Relaxed point defects in LuNiB4 (I4/mmm)

Each is one defect in a periodic cell, named by the atoms that it adds and removes. Nearby atoms may have rearranged, and its site needn't be the most stable one. Unless it was free, the lattice is the bulk crystal's, which may come from another functional.

One interstitial H atom (B16HLu4Ni4), relaxed in r2SCAN with the lattice free:
25
Lattice="-7.4469 -7.4469 0 11.1704 11.1704 -4.2317 14.8939 7.4469 0" pbc="T T T"
B 9.43 5.488 -2.968
B 12.911 9.453 -2.968
B 16.877 9.453 -2.968
B 20.358 12.935 -2.968
Lu 14.894 7.471 -2.571
Lu 7.447 3.747 -2.153
Lu 11.17 7.471 -2.153
Lu 18.617 11.194 -1.735
B 5.706 1.764 -1.338
B 9.188 5.73 -1.338
B 13.153 5.73 -1.338
B 16.635 9.211 -1.338
B -4.551 -5.748 -0.037
B -1.675 -2.872 -0.037
Ni 0 -1.698 -0.037
B 2.896 -1.651 -0.037
Ni 1.722 0.024 -0.037
Ni 5.725 0.024 -0.037
B 4.551 1.699 -0.037
Ni 7.447 1.745 -0.037
B 5.772 2.919 -0.037
B 9.122 2.919 -0.037
B 9.122 4.575 -0.037
B 11.998 5.796 -0.037
H 14.894 7.471 -0.037
